Relaxed structures from a DFT study of an O vacancy near the interface of SiO2 on Si(001) (model 2)

They can include metastable forms and reference structures, such as a clean host or a free molecule. Learned potentials proposed many of the starting structures, and made any amorphous part.

A reaction's end (H7O83Si167, charge +1), relaxed in HSE06:
257
Lattice="12.1738 0 0 0 12.1738 0 0.0833 -0.0539 29.9199" pbc="T T T"
H 12.11 8.142 0.061
Si 9.051 6.93 0.207
Si 7.04 10.733 0.552
Si 4.131 5.248 0.654
O 7.839 7.905 0.686
Si 0.93 0.402 0.848
O 8.608 5.549 0.922
Si 10.064 3.004 1.112
O 3.907 6.792 1.076
Si 11.146 7.738 1.098
H 3.519 1.222 1.158
Si 4.908 1.744 1.232
Si 0.026 4.095 1.222
O 2.043 11.422 1.168
Si 10.912 11.633 1.294
O 2.985 9.09 1.899
Si 7.314 8.829 1.952
Si 6.151 0.041 2.221
Si 8.736 4.587 2.242
Si 1.128 2.336 2.311
Si 4.746 3.754 2.363
Si 3.547 7.643 2.42
Si 9.92 1.145 2.502
Si 12.045 6.06 2.473
Si 10.99 9.636 2.481
Si 2.513 10.552 2.467
Si 6.737 4.267 3.542
Si 5.585 8.002 3.523
Si 7.925 0.657 3.649
Si 9.026 9.181 3.632
Si 4.354 11.489 3.623
Si 2.96 3.006 3.677
Si 1.792 6.672 3.704
Si 10.267 5.457 3.831
Si 0.632 10.211 3.838
Si 11.644 1.813 3.889
Si 6.123 6.12 4.902
Si 3.673 1.161 4.975
Si 7.298 2.473 5
Si 4.933 9.711 5.03
Si 8.484 10.988 5.027
Si 2.384 4.833 5.051
Si 9.629 7.346 5.054
Si 0.041 12.1 5.134
Si 10.96 3.653 5.168
Si 1.216 8.42 5.176
Si 4.28 5.475 6.31
Si 1.887 0.56 6.417
Si 5.476 1.824 6.358
Si 9.099 3.031 6.435
Si 7.845 6.699 6.413
Si 11.49 7.884 6.437
Si 3.094 9.089 6.41
Si 6.697 10.356 6.416
Si 10.326 11.536 6.409
Si 0.608 4.269 6.487
Si 6.08 0.005 7.748
Si 4.867 3.655 7.719
Si 3.668 7.265 7.748
Si 9.724 1.188 7.767
Si 1.237 2.394 7.769
Si 8.484 4.87 7.774
Si 12.127 6.085 7.819
Si 7.266 8.526 7.777
Si 10.924 9.724 7.787
Si 2.468 10.916 7.776
Si 7.905 0.581 9.117
Si 11.571 1.776 9.117
Si 3.051 3.034 9.115
Si 6.668 4.247 9.131
Si 1.816 6.713 9.118
Si 5.448 7.911 9.137
Si 9.093 9.118 9.132
Si 0.606 10.332 9.117
Si 4.273 11.562 9.128
Si 10.304 5.462 9.159
Si 3.645 1.198 10.491
Si 7.267 2.386 10.469
Si 10.927 3.597 10.461
Si 2.42 4.873 10.45
Si 6.08 6.097 10.483
Si 9.712 7.317 10.498
Si 1.207 8.53 10.505
Si 4.842 9.743 10.5
Si 8.503 10.943 10.498
Si 12.171 12.132 10.511
Si 9.099 2.958 11.808
Si 0.582 4.253 11.783
Si 4.244 5.485 11.814
Si 6.665 10.365 11.844
Si 1.836 0.558 11.872
Si 5.458 1.786 11.866
Si 7.894 6.73 11.856
Si 11.531 7.945 11.858
Si 3.014 9.169 11.88
Si 10.34 11.505 11.875
Si 1.22 2.438 13.125
Si 8.488 4.82 13.087
Si 12.106 6.072 13.127
Si 9.676 1.137 13.211
Si 4.868 3.659 13.16
Si 3.653 7.317 13.166
Si 7.332 8.603 13.218
Si 10.963 9.729 13.329
Si 2.393 10.934 13.349
Si 5.991 12.12 13.265
Si 11.572 1.798 14.437
Si 1.76 6.726 14.415
Si 3.05 3.029 14.484
Si 6.709 4.266 14.498
Si 10.258 5.434 14.46
Si 5.495 7.969 14.51
Si 7.827 0.511 14.591
Si 9.116 9.174 14.699
Si 0.575 10.357 14.788
Si 4.217 11.485 14.752
Si 2.492 4.937 15.713
Si 7.315 2.439 15.823
Si 10.931 3.591 15.765
Si 6.354 6.204 15.78
Si 9.383 7.119 15.857
Si 12.105 0.177 16.031
Si 3.598 1.275 15.951
Si 1.122 8.353 16
Si 4.849 9.575 16.124
Si 8.477 10.994 16.149
O 7.852 6.649 16.42
Si 0.552 4.459 16.991
Si 4.191 6.064 16.955
Si 9.261 2.625 17.121
Si 11.443 7.281 17.143
Si 5.482 1.951 17.176
Si 10.057 0.316 17.251
Si 3.191 8.242 17.287
Si 1.733 0.98 17.384
Si 6.755 9.973 17.533
O 12.082 5.841 17.589
O 5.047 3.245 18.082
O 5.985 0.866 18.262
H 2.116 12.051 18.292
O 8.942 3.458 18.524
O 11.281 7.992 18.582
Si 1.202 3.001 18.68
Si 4.271 4.508 18.652
O 3.032 8.482 18.906
Si 6.072 11.621 19.018
O 9.99 10.19 19.068
O 2.754 3.792 19.294
Si 7.253 8.443 19.377
Si 10.541 11.675 19.388
O 6.272 7.128 19.493
O 8.811 7.957 19.554
Si 10.253 8.694 19.578
O 4.615 11.309 19.655
O 12.12 11.7 19.82
Si 8.984 3.257 20.13
O 4.873 4.95 20.076
O 7.153 11.753 20.22
H 2.789 3.853 20.259
O 8.078 1.994 20.524
O 10.542 2.974 20.48
Si 2.963 8.302 20.513
H 6.919 9.256 20.569
O 9.735 0.017 20.696
Si 5.425 6.371 20.66
O 2.412 -0.002 20.75
Si 12.117 2.917 20.784
O 1.465 7.876 20.938
Si 8.216 0.471 21.036
O 8.395 4.494 20.995
O 4.1 7.241 21.015
O 11.039 8.812 20.974
Si 3.714 11.228 20.985
Si 0.832 0.014 21.099
O 3.253 9.708 21.224
O 0.391 1.526 21.463
Si 12.229 8.021 21.733
O 0.287 4.074 21.853
O 6.383 5.95 21.892
O 11.641 6.535 21.882
Si 7.434 4.765 22.294
O 4.58 11.666 22.257
O 0.633 11.245 22.36
H 7.983 0.345 22.473
O 6.673 3.394 22.712
Si 12.048 5.309 22.828
O 0.244 8.797 23.138
O 8.302 5.217 23.582
Si 0.093 10.351 23.576
O 5.015 1.573 23.669
O 1.169 5.732 23.668
Si 4.646 0.012 23.781
O 10.731 10.785 23.821
O 10.871 5.074 23.882
Si 6.143 2.644 24.056
O 3.205 11.963 24.469
Si 9.478 4.744 24.602
O 5.765 11.42 24.634
O 7.32 1.856 24.846
O 9.536 3.141 24.771
O 8.23 10.603 24.783
O 5.593 6.361 24.917
O 6.321 8.884 24.935
O 1.004 10.601 24.888
O 5.471 3.759 24.989
O 3.226 5.233 25.008
Si 9.735 11.087 25.058
Si 1.639 5.388 25.167
O 9.639 0.521 25.274
Si 6.747 10.381 25.359
Si 8.811 1.895 25.486
Si 4.741 5.099 25.465
Si 2.432 11.029 25.529
O 0.975 3.963 25.597
Si 6.059 7.593 25.851
O 3.33 9.734 25.892
O 9.283 5.472 26.042
O 1.236 6.609 26.154
O 10.325 10.169 26.242
O 2.932 2.487 26.512
O 7.408 7.219 26.654
O 0.475 1.553 26.837
Si 1.395 2.908 26.763
O 4.878 7.9 26.907
O 2.194 11.784 26.932
O 6.679 10.523 26.986
O 8.737 2.207 27.061
O 4.765 5.129 27.077
H 3.627 2.589 27.167
Si 8.311 6.015 27.236
Si 3.751 8.984 27.274
O 12.036 8.499 27.497
Si 1.096 7.415 27.559
Si 11.15 9.87 27.587
Si 0.92 0.233 27.7
O 7.329 4.805 27.708
O 2.445 8.259 27.881
O 12.037 11.2 27.851
O 5.471 2.897 28.078
O 1.181 3.691 28.142
Si 5.8 4.492 28.124
O 5.507 0.271 28.281
O 4.438 10.019 28.325
Si 5.844 10.847 28.368
O 9.304 0.144 28.53
O 9.135 6.587 28.513
Si 8.871 1.702 28.574
O 0.928 6.268 28.705
O 10.035 9.786 28.78
Si 5.865 1.653 29.053
O 1.258 0.742 29.2
O 7.454 1.776 29.339
Si 1.322 4.788 29.296
O 9.862 2.644 29.427
O 5.497 5.117 29.574
Si 9.41 11.082 29.609
O 2.883 4.741 29.771
